Relaxed structures from a DFT study of interstitial O in a stack of amorphous Al2O3 between Pt(111) electrodes

They can include metastable forms and reference structures, such as a clean host or a free molecule. Learned potentials proposed many of the starting structures, and made any amorphous part.

A periodic cell (Al58O88Pt75), relaxed in r2SCAN:
221
Lattice="10.0476 0 0 0.3865 10.0402 0 0.6893 0.0438 27.5804" pbc="T T T"
Pt 2.012 7.151 0.031
Pt 10.166 9.185 0.013
Pt 7.857 1.104 0.069
Pt 0.485 1.772 0.083
Pt 3.088 2.46 0.073
Pt 4.662 7.804 0.086
Pt 5.427 4.663 2.195
Pt 8.145 5.36 2.183
Pt 6.219 7.339 2.23
Pt 8.911 8.051 2.23
Pt 6.915 10.023 2.228
Pt 4.647 1.973 2.322
Pt 7.334 2.67 2.277
Pt 10.029 3.342 2.31
Pt 0.783 6.001 2.326
Pt 3.472 6.6 2.345
Pt 4.237 9.268 2.31
Pt 9.304 0.657 2.365
Pt 1.972 1.291 2.408
Pt 2.716 3.956 2.376
Pt 1.556 8.67 2.361
Pt 3.509 0.636 4.546
Pt 4.399 3.675 4.521
Pt 6.99 4.239 4.501
Pt 9.584 4.941 4.543
Pt 5.043 6.265 4.516
Pt 7.731 6.908 4.453
Pt 5.833 8.845 4.527
Pt 8.487 9.583 4.536
Pt 6.157 1.512 4.584
Pt 8.807 2.211 4.574
Pt 2.27 5.536 4.587
Pt 10.384 7.602 4.593
Pt 3.036 8.145 4.641
Pt 0.767 0.222 4.658
Pt 1.286 2.929 4.655
O 3.074 2.424 5.346
Pt 6.511 5.798 6.71
Pt 7.704 1.128 6.837
Pt 5.72 3.11 6.841
Pt 8.48 3.743 6.797
Pt 3.794 5.152 6.811
Pt 9.191 6.51 6.788
Pt 4.623 7.83 6.841
Pt 7.33 8.523 6.771
Pt 4.998 0.412 6.86
Pt 1.104 4.505 6.89
Pt 1.818 7.142 6.901
Pt 10.057 9.238 6.868
Pt 0.497 1.856 7.023
Pt 2.66 9.777 6.985
Pt 3.22 2.3 7.476
Pt 8.001 5.389 8.973
Pt 6.149 7.38 9.027
Pt 8.84 8.217 9.027
Pt 5.303 4.72 9.06
Pt 3.423 6.856 9.113
Pt 6.505 0.111 9.24
Pt 9.149 0.852 9.161
Pt 7.169 2.744 9.157
Pt 9.876 3.5 9.217
Pt 2.582 4.264 9.223
Pt 0.665 6.255 9.177
Pt 4.233 9.518 9.161
Pt 1.539 9.041 9.344
Pt 1.797 1.699 9.683
Pt 4.476 2.119 9.696
O 6.57 7.224 11.058
Al 3.561 5.468 11.269
O 10.241 6.176 11.317
Al 6.497 8.943 11.331
Al 9.273 4.674 11.373
O 1.27 8.919 11.413
O 1.655 1.665 11.723
O 5.019 2.141 11.728
O 7.566 4.634 11.919
O 5.14 4.94 11.984
O 4.921 9.355 12.021
O 3.054 6.988 12.131
Al 1.313 7.282 12.075
Al 6.45 3.212 12.177
O 2.749 4.219 12.248
Al 6.557 6.119 12.426
O 7.764 2.026 12.514
O 10.007 3.597 12.512
Al 0.991 0.259 12.581
O 7.64 9.1 12.655
Al 4.184 0.923 12.816
Al 1.598 3.134 13.067
Al 4.075 8.149 13.115
Al 4.203 3.989 13.294
O 9.854 9.795 13.367
O 3.048 9.962 13.447
Al 7.269 0.627 13.48
O 5.488 7.1 13.507
O 8.048 6.523 13.575
Al 8.936 8.115 13.555
Al 9.065 2.589 13.665
O 0.701 7.437 13.753
O 3.396 2.297 13.936
O 5.779 3.371 13.883
O 5.597 0.789 14.032
O 0.736 1.719 14.052
O 3.913 5.179 14.522
O 1.492 4.074 14.749
O 8.77 3.863 14.83
O 3.489 7.784 14.827
O 8.167 1.37 14.901
Al 2.259 0.952 15.03
Al 8.013 5.436 14.982
Al 1.776 7.945 15.107
Al 9.446 0.081 15.195
Al 5.182 2.178 15.157
Al 4.967 6.617 15.188
O 8.659 8.692 15.237
O 1.481 9.62 15.46
O 6.42 5.484 15.738
Al 2.871 4.583 15.809
O 4.006 0.841 15.999
Al 10.209 4.188 15.983
O 9.312 5.812 16.127
O 5.903 8.078 16.087
O 6.379 2.742 16.51
O 4.082 3.344 16.453
Al 7.525 8.636 16.552
O 1.861 1.667 16.732
O 1.468 7.28 16.746
Al 7.966 1.976 16.843
O 4.096 5.894 16.769
Al 5.041 9.462 16.847
O 9.153 0.516 16.926
Al 5.542 4.443 16.898
O 1.605 4.546 17.103
O 9.508 2.979 17.206
Al 9.903 6.827 17.388
O 6.738 9.977 17.441
Al 3.4 2.022 17.523
Al 10.437 1.466 17.6
Al 3.021 6.981 17.611
O 3.778 8.575 17.747
O 8.605 7.999 17.813
O 4.288 0.693 18.558
O 5.836 4.852 18.632
O 7.652 1.919 18.71
O 10.054 5.844 18.799
Al 1.576 4.587 18.855
Al 6.159 0.947 19.033
O 2.934 2.939 19.01
O 2.626 6.052 19.055
O 10.438 1.198 19.333
Al 8.143 8.422 19.485
Al 3.923 9.205 19.454
Al 9.112 2.518 19.81
Al 5.807 6.271 19.827
O 7.491 6.813 19.86
O 2.213 8.667 19.941
Al 6.346 3.756 19.967
O 4.603 7.528 19.967
O 10.596 3.742 20.089
O 8.073 4.008 20.113
Al 8.906 5.569 20.092
O 5.436 2.287 20.166
O 7.035 9.69 20.198
Al 3.636 2.063 20.441
O 9.428 9.088 20.417
Al 0.934 9.843 20.474
Al 2.817 6.98 20.565
O 3.596 0.261 20.941
O 5.768 5.038 21.143
O 8.67 1.609 21.282
O 2.281 5.522 21.508
O 9.562 6.123 21.545
Al 7.766 0.077 21.636
Al 1.277 4.033 21.7
O 2.664 2.791 21.75
O 1.13 0.066 22.157
O 3.197 7.649 22.207
Al 3.16 9.396 22.266
O 10.03 3.435 22.789
Al 8.923 7.028 22.828
O 8.67 8.843 22.813
Al 8.525 2.382 22.896
Al 6.163 5.196 22.867
O 7.058 1.133 23.082
Al 2.911 6.048 23.12
O 7.14 6.707 23.143
O 7.417 3.93 23.311
Al 3.083 2.88 23.49
O 4.727 2.661 23.599
O 2.164 4.435 23.748
O 4.617 5.586 23.711
Al 1.091 0.521 23.968
O 9.377 1.187 24.032
O 3.317 9.871 23.952
O 9.866 6.639 24.214
Al 5.969 1.781 24.352
O 1.771 2.106 24.445
Al 10.774 3.575 24.404
Al 9.082 9.608 24.376
O 2.595 6.855 24.706
Al 6.901 7.395 24.791
O 10.786 9.125 24.808
O 5.189 7.856 25.028
Al 7.752 4.219 25.063
Al 0.975 7.387 25.247
Al 4.388 9.475 25.306
O 5.385 0.493 25.386
O 9.424 3.883 25.433
Al 4.199 6.349 25.351
O 7.968 8.665 25.364
O 6.783 2.846 25.54
O 7.092 5.785 25.503
Pt 5.762 0.476 27.528
Pt 4.536 5.168 27.457
Pt 10.133 6.565 27.495
Pt 8.138 8.536 27.496
Pt 3.434 9.873 27.528
Pt 6.502 3.09 27.572
Pt 9.362 3.867 27.562
Pt 1.952 4.5 27.577
Pt 7.33 5.821 27.575

A periodic cell (Al58O88Pt75), relaxed in r2SCAN:
221
Lattice="10.0476 0 0 0.3865 10.0402 0 0.6893 0.0438 27.5804" pbc="T T T"
Pt 3.067 2.479 0.018
Pt 8.665 3.836 -0.001
Pt 6.615 5.79 0.019
Pt 1.995 7.184 0.05
Pt 10.152 9.203 0.017
Pt 7.83 1.124 0.088
Pt 0.469 1.79 0.087
Pt 4.651 7.828 0.144
Pt 4.664 1.977 2.247
Pt 5.416 4.677 2.192
Pt 8.139 5.375 2.223
Pt 8.894 8.061 2.244
Pt 6.543 0.013 2.263
Pt 7.363 2.705 2.302
Pt 10.078 3.354 2.328
Pt 2.694 4.013 2.273
Pt 0.779 6.032 2.326
Pt 6.203 7.377 2.289
Pt 9.309 0.676 2.356
Pt 1.979 1.339 2.417
Pt 3.484 6.672 2.369
Pt 1.57 8.712 2.371
Pt 4.241 9.38 2.391
Pt 4.254 3.561 4.36
Pt 6.957 4.229 4.541
Pt 9.683 4.904 4.544
Pt 7.724 6.911 4.479
Pt 8.481 9.603 4.519
Pt 0.787 0.231 4.639
Pt 6.176 1.584 4.62
Pt 8.916 2.241 4.566
Pt 2.339 5.602 4.582
Pt 5.029 6.281 4.555
Pt 10.412 7.593 4.564
Pt 5.796 8.985 4.595
Pt 3.463 0.922 4.733
Pt 1.579 2.909 4.707
Pt 3.08 8.291 4.685
O 4.241 3.566 6.383
Pt 6.575 5.834 6.728
Pt 7.841 1.097 6.849
Pt 8.649 3.776 6.805
Pt 9.257 6.5 6.767
Pt 7.364 8.534 6.782
Pt 10.053 9.169 6.823
Pt 0.41 1.771 6.947
Pt 1.216 4.522 6.882
Pt 3.843 5.478 6.896
Pt 1.848 7.211 6.927
Pt 4.674 7.986 6.89
Pt 5.084 0.55 6.999
Pt 6.088 3.083 6.965
Pt 2.625 9.765 7.088
Pt 2.974 2.236 7.273
Pt 5.497 4.713 9.044
Pt 8.166 5.365 8.99
Pt 6.28 7.364 9.036
Pt 8.966 8.164 9.044
Pt 2.797 4.202 9.134
Pt 9.316 0.788 9.202
Pt 10.082 3.437 9.217
Pt 0.805 6.196 9.191
Pt 3.524 6.885 9.224
Pt 6.669 0.069 9.269
Pt 7.446 2.715 9.29
Pt 4.333 9.481 9.255
Pt 1.64 8.971 9.411
Pt 4.74 2.066 9.49
Pt 2.008 1.595 9.659
O 6.594 7.238 11.073
Al 3.554 5.485 11.27
O 10.301 6.106 11.337
Al 6.468 8.953 11.349
Al 9.293 4.633 11.352
O 1.276 8.885 11.449
O 4.973 2.179 11.581
O 2.032 1.529 11.761
O 7.589 4.636 11.938
O 4.846 9.372 11.944
O 5.146 4.962 11.972
Al 6.42 3.232 12.108
Al 1.311 7.248 12.121
O 2.746 4.232 12.239
O 3.052 6.984 12.178
O 10.05 3.464 12.414
Al 6.562 6.132 12.434
O 7.717 2.022 12.468
Al 1.03 0.236 12.598
Al 3.979 0.994 12.634
O 7.606 9.125 12.68
Al 1.641 3.118 13.094
Al 4.055 8.183 13.143
Al 4.199 4.031 13.282
O 9.886 9.755 13.355
Al 7.145 0.669 13.453
O 5.476 7.128 13.509
O 3.042 9.899 13.511
Al 9.047 2.551 13.605
O 8.033 6.535 13.574
Al 8.918 8.128 13.553
O 5.752 3.356 13.825
O 0.682 7.401 13.784
O 5.469 0.807 13.926
O 3.366 2.329 13.923
O 0.752 1.68 14.003
O 3.901 5.184 14.53
O 1.473 4.07 14.735
O 8.13 1.349 14.842
O 8.782 3.857 14.751
O 3.472 7.768 14.863
Al 7.998 5.418 14.956
Al 2.245 0.896 15.058
Al 5.097 2.161 15.086
Al 1.754 7.93 15.125
Al 9.407 0.062 15.171
Al 4.955 6.621 15.193
O 8.645 8.672 15.24
O 1.439 9.602 15.496
O 6.402 5.464 15.714
Al 2.85 4.577 15.808
O 3.972 0.821 15.988
Al 10.184 4.171 15.957
O 9.279 5.781 16.125
O 5.891 8.069 16.1
O 4.046 3.328 16.441
O 6.338 2.722 16.453
Al 7.515 8.631 16.555
O 1.83 1.653 16.731
Al 7.915 1.967 16.823
O 4.084 5.874 16.779
O 1.444 7.252 16.756
O 9.094 0.517 16.899
Al 5.519 4.42 16.875
Al 5.022 9.455 16.852
O 1.575 4.525 17.094
O 9.467 2.966 17.164
Al 9.874 6.802 17.382
O 6.725 9.977 17.435
Al 3.372 2.012 17.52
Al 10.391 1.452 17.576
Al 3.004 6.965 17.611
O 3.756 8.562 17.745
O 8.592 7.99 17.817
O 4.27 0.674 18.543
O 5.822 4.827 18.616
O 7.61 1.939 18.7
Al 1.538 4.581 18.846
O 10.022 5.819 18.795
Al 6.132 0.939 19.029
O 2.914 2.92 19.01
O 2.595 6.038 19.055
O 10.394 1.184 19.311
Al 8.12 8.415 19.487
Al 3.896 9.192 19.45
Al 9.09 2.514 19.808
Al 5.777 6.25 19.812
O 7.458 6.806 19.849
O 2.185 8.66 19.936
Al 6.333 3.736 19.954
O 4.573 7.51 19.963
O 10.581 3.722 20.087
O 8.057 4.002 20.121
Al 8.871 5.571 20.091
O 5.411 2.274 20.166
O 7.015 9.689 20.195
Al 3.615 2.058 20.445
O 9.403 9.081 20.424
Al 0.908 9.839 20.469
Al 2.787 6.971 20.565
O 3.572 0.253 20.933
O 5.752 5.024 21.134
O 8.656 1.605 21.28
O 2.254 5.515 21.514
O 9.531 6.14 21.535
Al 7.743 0.078 21.64
Al 1.263 4.018 21.695
O 2.651 2.785 21.76
O 1.109 0.069 22.152
O 3.165 7.647 22.205
Al 3.138 9.394 22.265
O 10.014 3.438 22.791
Al 8.901 7.034 22.83
O 8.644 8.85 22.823
Al 8.505 2.386 22.893
Al 6.145 5.199 22.86
O 7.035 1.15 23.071
Al 2.886 6.048 23.125
O 7.12 6.711 23.151
O 7.408 3.944 23.314
Al 3.069 2.883 23.502
O 4.715 2.679 23.616
O 4.601 5.598 23.704
O 2.151 4.435 23.762
O 3.301 9.875 23.95
Al 1.071 0.524 23.965
O 9.355 1.19 24.033
O 9.855 6.644 24.209
Al 5.96 1.792 24.356
O 1.751 2.106 24.448
Al 10.757 3.577 24.407
Al 9.066 9.61 24.386
O 2.578 6.86 24.714
Al 6.885 7.407 24.8
O 10.77 9.129 24.81
O 5.173 7.869 25.034
Al 7.75 4.239 25.066
Al 4.189 6.363 25.345
Al 0.957 7.39 25.252
Al 4.376 9.489 25.307
O 5.381 0.494 25.38
O 9.42 3.903 25.448
O 7.953 8.674 25.381
O 6.792 2.854 25.538
O 7.099 5.806 25.522
Pt 5.744 0.495 27.54
Pt 4.53 5.207 27.451
Pt 10.109 6.585 27.503
Pt 8.132 8.55 27.519
Pt 3.429 9.893 27.54
Pt 6.478 3.114 27.559
Pt 1.932 4.536 27.564

A periodic cell (Al58O88Pt75), relaxed in r2SCAN:
221
Lattice="10.0476 0 0 0.3865 10.0402 0 0.6893 0.0438 27.5804" pbc="T T T"
Pt 3.103 2.457 0.024
Pt 5.814 3.038 -0.001
Pt 6.62 5.76 0.015
Pt 2.013 7.14 0.016
Pt 10.166 9.174 0.005
Pt 7.863 1.105 0.07
Pt 0.485 1.755 0.052
Pt 4.666 7.792 0.112
Pt 5.439 4.67 2.227
Pt 8.152 5.352 2.21
Pt 8.895 8.038 2.235
Pt 6.923 10.035 2.225
Pt 1.978 1.272 2.32
Pt 4.66 2.004 2.312
Pt 7.381 2.676 2.281
Pt 10.074 3.339 2.268
Pt 2.771 4.019 2.277
Pt 0.791 6.006 2.318
Pt 6.198 7.358 2.276
Pt 4.239 9.35 2.328
Pt 9.307 0.648 2.372
Pt 3.479 6.66 2.351
Pt 1.551 8.674 2.352
Pt 1.563 2.905 4.421
Pt 6.174 1.543 4.544
Pt 6.971 4.196 4.506
Pt 9.658 4.884 4.547
Pt 4.991 6.251 4.537
Pt 7.707 6.874 4.463
Pt 5.762 8.93 4.528
Pt 8.46 9.571 4.522
Pt 3.43 0.934 4.622
Pt 8.937 2.21 4.599
Pt 4.236 3.581 4.563
Pt 2.276 5.62 4.585
Pt 10.378 7.592 4.582
Pt 3.034 8.313 4.637
Pt 0.743 0.24 4.683
O 1.625 2.931 6.396
Pt 6.474 5.776 6.705
Pt 7.27 8.5 6.744
Pt 5.005 0.423 6.828
Pt 7.669 1.105 6.815
Pt 5.738 3.108 6.776
Pt 8.497 3.751 6.786
Pt 3.778 5.169 6.805
Pt 9.142 6.542 6.791
Pt 4.591 7.845 6.829
Pt 1.821 7.299 6.934
Pt 9.965 9.186 6.883
Pt 1.06 4.772 6.956
Pt 2.643 9.863 6.996
Pt 0.31 1.692 7.229
Pt 3.31 2.305 7.503
Pt 7.963 5.372 8.972
Pt 6.114 7.344 9.022
Pt 7.175 2.731 9.108
Pt 5.263 4.667 9.057
Pt 3.408 6.802 9.112
Pt 8.779 8.186 9.056
Pt 6.454 0.071 9.22
Pt 9.858 3.513 9.239
Pt 2.55 4.212 9.197
Pt 0.614 6.246 9.226
Pt 4.194 9.458 9.153
Pt 9.049 0.781 9.297
Pt 1.497 8.998 9.349
Pt 1.742 1.646 9.665
Pt 4.559 2.034 9.678
O 6.558 7.213 11.056
Al 3.579 5.467 11.259
O 10.23 6.198 11.344
Al 6.502 8.932 11.33
Al 9.28 4.679 11.387
O 1.286 8.92 11.425
O 1.698 1.66 11.706
O 5.043 2.125 11.727
O 7.574 4.628 11.921
O 5.151 4.933 11.986
O 4.931 9.348 12.026
O 3.067 6.982 12.137
Al 1.33 7.286 12.087
Al 6.461 3.203 12.182
O 2.763 4.219 12.236
Al 6.564 6.113 12.428
O 7.782 2.021 12.512
O 10.025 3.595 12.512
Al 1.007 0.267 12.585
O 7.653 9.092 12.647
Al 4.201 0.919 12.815
Al 1.616 3.135 13.061
Al 4.088 8.144 13.119
Al 4.213 3.99 13.293
O 9.861 9.798 13.368
Al 7.29 0.619 13.478
O 5.5 7.095 13.512
O 3.062 9.963 13.451
O 8.059 6.518 13.574
Al 8.947 8.11 13.552
Al 9.08 2.587 13.664
O 0.713 7.439 13.763
O 3.411 2.299 13.93
O 5.791 3.37 13.885
O 5.616 0.785 14.035
O 0.757 1.716 14.032
O 3.923 5.179 14.521
O 1.504 4.069 14.747
O 8.783 3.864 14.826
O 3.5 7.785 14.83
O 8.185 1.373 14.901
Al 2.274 0.953 15.029
Al 8.022 5.434 14.982
Al 1.788 7.948 15.113
Al 9.452 0.075 15.199
Al 5.196 2.175 15.155
Al 4.977 6.615 15.192
O 8.661 8.693 15.233
O 1.49 9.624 15.461
O 6.43 5.482 15.741
Al 2.883 4.583 15.81
O 4.015 0.842 15.996
Al 10.22 4.188 15.98
O 9.322 5.812 16.127
O 5.911 8.076 16.09
O 6.39 2.74 16.51
O 4.093 3.344 16.454
Al 7.533 8.634 16.553
O 1.87 1.668 16.729
O 1.476 7.283 16.75
Al 7.976 1.975 16.844
O 4.103 5.893 16.769
Al 5.05 9.463 16.846
O 9.161 0.513 16.928
Al 5.553 4.439 16.899
O 1.613 4.548 17.102
O 9.518 2.978 17.202
Al 9.912 6.826 17.39
O 6.747 9.978 17.441
Al 3.409 2.023 17.522
Al 10.446 1.465 17.599
Al 3.03 6.982 17.612
O 3.785 8.578 17.744
O 8.614 8 17.813
O 4.296 0.694 18.554
O 5.843 4.853 18.632
O 7.661 1.921 18.71
O 10.06 5.843 18.801
Al 1.583 4.587 18.854
Al 6.167 0.949 19.032
O 2.94 2.94 19.009
O 2.633 6.052 19.053
O 10.445 1.2 19.331
Al 8.149 8.426 19.485
Al 3.928 9.207 19.451
Al 9.12 2.521 19.81
Al 5.812 6.273 19.826
O 7.495 6.817 19.858
O 2.217 8.669 19.936
Al 6.354 3.758 19.97
O 4.607 7.53 19.963
O 10.604 3.742 20.089
O 8.081 4.011 20.114
Al 8.91 5.575 20.094
O 5.442 2.289 20.165
O 7.041 9.694 20.198
Al 3.642 2.066 20.44
O 9.433 9.091 20.419
Al 0.939 9.845 20.473
Al 2.821 6.983 20.562
O 3.6 0.264 20.936
O 5.776 5.042 21.143
O 8.678 1.613 21.282
O 2.286 5.524 21.505
O 9.564 6.133 21.546
Al 7.772 0.083 21.639
Al 1.286 4.033 21.699
O 2.672 2.792 21.751
O 1.134 0.069 22.154
O 3.2 7.654 22.202
Al 3.164 9.4 22.261
O 10.036 3.441 22.787
Al 8.928 7.034 22.833
O 8.672 8.85 22.818
Al 8.53 2.389 22.896
Al 6.168 5.203 22.868
O 7.062 1.146 23.08
Al 2.915 6.052 23.117
O 7.148 6.71 23.151
O 7.423 3.94 23.314
Al 3.091 2.885 23.492
O 4.736 2.677 23.6
O 2.17 4.44 23.745
O 4.622 5.597 23.708
O 3.325 9.884 23.943
Al 1.096 0.527 23.965
O 9.382 1.192 24.032
O 9.872 6.646 24.219
Al 5.978 1.798 24.354
O 1.775 2.112 24.445
Al 10.78 3.582 24.403
Al 9.087 9.614 24.382
O 2.598 6.865 24.698
Al 6.909 7.404 24.798
O 10.792 9.131 24.809
O 5.197 7.871 25.01
Al 7.761 4.233 25.065
Al 4.204 6.373 25.343
Al 0.983 7.394 25.25
Al 4.402 9.486 25.292
O 5.397 0.503 25.381
O 9.431 3.893 25.432
O 7.976 8.672 25.373
O 6.791 2.862 25.544
O 7.117 5.801 25.52
Pt 4.558 5.174 27.436
Pt 5.759 0.465 27.528
Pt 1.959 4.501 27.549
Pt 10.125 6.557 27.502
Pt 8.142 8.537 27.509
Pt 3.436 9.848 27.509
Pt 9.361 3.864 27.562

A periodic cell (Al58O88Pt75), relaxed in r2SCAN:
221
Lattice="10.0476 0 0 0.3865 10.0402 0 0.6893 0.0438 27.5804" pbc="T T T"
Pt 7.867 1.128 0.047
Pt 8.676 3.841 0.002
Pt 1.279 4.49 0.047
Pt 6.627 5.804 0.026
Pt 2.037 7.192 0.04
Pt 10.189 9.207 0.016
Pt 0.508 1.802 0.104
Pt 3.106 2.491 0.083
Pt 4.688 7.852 0.133
Pt 6.551 0.011 2.218
Pt 5.494 4.658 2.214
Pt 8.232 5.403 2.212
Pt 9.269 0.698 2.328
Pt 4.747 2.034 2.286
Pt 7.457 2.744 2.251
Pt 0.846 6.045 2.348
Pt 3.527 6.605 2.325
Pt 6.24 7.37 2.282
Pt 8.936 8.078 2.254
Pt 10.155 3.363 2.377
Pt 2.78 3.962 2.4
Pt 1.599 8.724 2.369
Pt 4.267 9.389 2.368
Pt 1.994 1.334 2.454
Pt 6.333 1.6 4.538
Pt 7.06 4.244 4.507
Pt 5.109 6.182 4.503
Pt 7.781 6.912 4.484
Pt 8.474 9.588 4.543
Pt 0.606 0.265 4.586
Pt 3.716 1.052 4.616
Pt 8.96 2.289 4.601
Pt 4.376 3.6 4.595
Pt 9.724 4.934 4.582
Pt 2.344 5.489 4.606
Pt 10.454 7.617 4.598
Pt 3.161 8.038 4.572
Pt 5.827 8.923 4.563
Pt 1.639 2.838 4.79
O 2.757 9.822 5.378
Pt 6.575 5.81 6.712
Pt 7.811 1.108 6.821
Pt 5.829 3.115 6.836
Pt 8.539 3.772 6.808
Pt 3.845 5.127 6.827
Pt 9.28 6.539 6.794
Pt 4.672 7.795 6.848
Pt 7.351 8.526 6.785
Pt 5.089 0.462 6.907
Pt 1.155 4.46 6.909
Pt 1.915 7.137 6.9
Pt 10.194 9.238 6.917
Pt 0.567 1.774 7.079
Pt 3.237 2.402 7.188
Pt 2.979 9.754 7.461
Pt 8.048 5.39 8.977
Pt 6.148 7.389 9.032
Pt 8.836 8.176 9.029
Pt 5.352 4.72 9.056
Pt 3.469 6.811 9.128
Pt 6.486 0.084 9.229
Pt 9.138 0.812 9.184
Pt 7.221 2.72 9.162
Pt 9.892 3.453 9.221
Pt 2.621 4.16 9.208
Pt 0.715 6.204 9.177
Pt 4.537 2.109 9.527
Pt 1.428 8.919 9.462
Pt 1.777 1.587 9.639
Pt 4.07 9.502 9.709
O 6.59 7.207 11.061
Al 3.538 5.488 11.252
O 10.25 6.112 11.339
Al 6.513 8.924 11.313
Al 9.257 4.633 11.355
O 1.192 8.867 11.501
O 4.963 2.156 11.611
O 1.822 1.593 11.716
O 7.554 4.618 11.93
O 4.867 9.35 11.904
O 5.119 4.959 11.972
Al 6.415 3.2 12.118
Al 1.277 7.223 12.134
O 2.727 4.23 12.231
O 3.023 6.981 12.166
Al 6.54 6.116 12.43
O 7.723 2.008 12.487
O 10.009 3.513 12.459
Al 0.979 0.253 12.598
Al 4.084 0.965 12.706
O 7.604 9.092 12.671
Al 1.607 3.114 13.057
Al 4.031 8.161 13.127
Al 4.183 4.015 13.273
O 9.83 9.78 13.376
Al 7.206 0.63 13.463
O 5.46 7.129 13.502
O 3.059 9.919 13.451
Al 9.035 2.565 13.631
O 8.016 6.52 13.579
Al 8.907 8.109 13.564
O 5.743 3.349 13.832
O 0.658 7.399 13.8
O 5.515 0.785 13.941
O 3.364 2.303 13.908
O 0.741 1.684 14.01
O 3.894 5.179 14.519
O 1.471 4.058 14.735
O 8.763 3.853 14.789
O 3.457 7.77 14.846
O 8.128 1.356 14.879
Al 2.251 0.921 15.03
Al 7.989 5.418 14.97
Al 5.131 2.16 15.105
Al 1.745 7.928 15.128
Al 9.408 0.062 15.191
Al 4.943 6.619 15.187
O 8.631 8.675 15.247
O 1.453 9.609 15.456
O 6.392 5.468 15.721
Al 2.848 4.574 15.802
O 3.987 0.825 15.976
Al 10.186 4.174 15.964
O 9.279 5.79 16.128
O 5.878 8.069 16.099
O 4.052 3.33 16.437
O 6.347 2.726 16.473
Al 7.502 8.621 16.562
O 1.842 1.649 16.723
Al 7.931 1.966 16.831
O 4.072 5.879 16.77
O 1.438 7.268 16.764
O 9.121 0.511 16.915
Al 5.517 4.426 16.886
Al 5.02 9.461 16.856
O 1.579 4.534 17.094
O 9.482 2.967 17.18
Al 9.871 6.807 17.388
O 6.727 9.976 17.435
Al 3.379 2.014 17.516
Al 10.411 1.457 17.585
Al 3 6.969 17.616
O 3.751 8.567 17.743
O 8.585 7.988 17.822
O 4.276 0.675 18.535
O 5.82 4.837 18.625
O 7.628 1.928 18.702
Al 1.54 4.587 18.846
O 10.025 5.821 18.796
Al 6.143 0.941 19.029
O 2.919 2.921 19.005
O 2.598 6.043 19.059
O 10.416 1.191 19.319
Al 3.9 9.195 19.449
Al 8.128 8.418 19.495
Al 9.101 2.516 19.808
Al 5.786 6.258 19.824
O 7.467 6.809 19.86
O 2.194 8.661 19.941
Al 6.335 3.746 19.965
O 4.581 7.516 19.958
O 10.589 3.731 20.092
O 8.061 4.003 20.117
Al 8.88 5.571 20.098
O 5.418 2.278 20.159
O 7.024 9.693 20.199
Al 3.622 2.062 20.441
O 9.415 9.088 20.421
Al 0.921 9.844 20.476
Al 2.797 6.975 20.57
O 3.583 0.257 20.929
O 5.761 5.031 21.146
O 8.673 1.611 21.282
O 2.272 5.521 21.522
O 9.545 6.142 21.538
Al 7.757 0.086 21.642
Al 1.279 4.026 21.698
O 2.667 2.792 21.758
O 1.129 0.072 22.155
O 3.19 7.651 22.206
Al 3.157 9.397 22.268
O 10.036 3.443 22.796
Al 8.918 7.04 22.833
O 8.663 8.856 22.821
Al 8.526 2.392 22.896
Al 6.162 5.203 22.874
O 7.053 1.156 23.073
Al 2.911 6.053 23.133
O 7.137 6.716 23.156
O 7.435 3.953 23.316
Al 3.093 2.888 23.499
O 4.74 2.692 23.605
O 4.622 5.604 23.726
O 2.177 4.439 23.765
Al 1.092 0.53 23.968
O 9.376 1.197 24.034
O 3.325 9.881 23.951
O 9.873 6.651 24.21
Al 5.982 1.806 24.357
O 1.778 2.11 24.448
Al 10.786 3.58 24.41
Al 9.088 9.615 24.385
O 2.595 6.866 24.715
Al 6.905 7.409 24.807
O 10.792 9.133 24.803
O 5.194 7.877 25.038
Al 7.785 4.244 25.069
Al 0.974 7.397 25.255
Al 4.395 9.496 25.315
O 5.391 0.517 25.388
Al 4.199 6.379 25.367
O 7.975 8.678 25.376
O 6.825 2.857 25.533
O 9.458 3.918 25.456
O 7.134 5.809 25.529
Pt 5.78 0.507 27.519
Pt 4.558 5.198 27.476
Pt 10.157 6.595 27.513
Pt 8.164 8.562 27.514
Pt 3.452 9.907 27.549
Pt 6.513 3.143 27.565
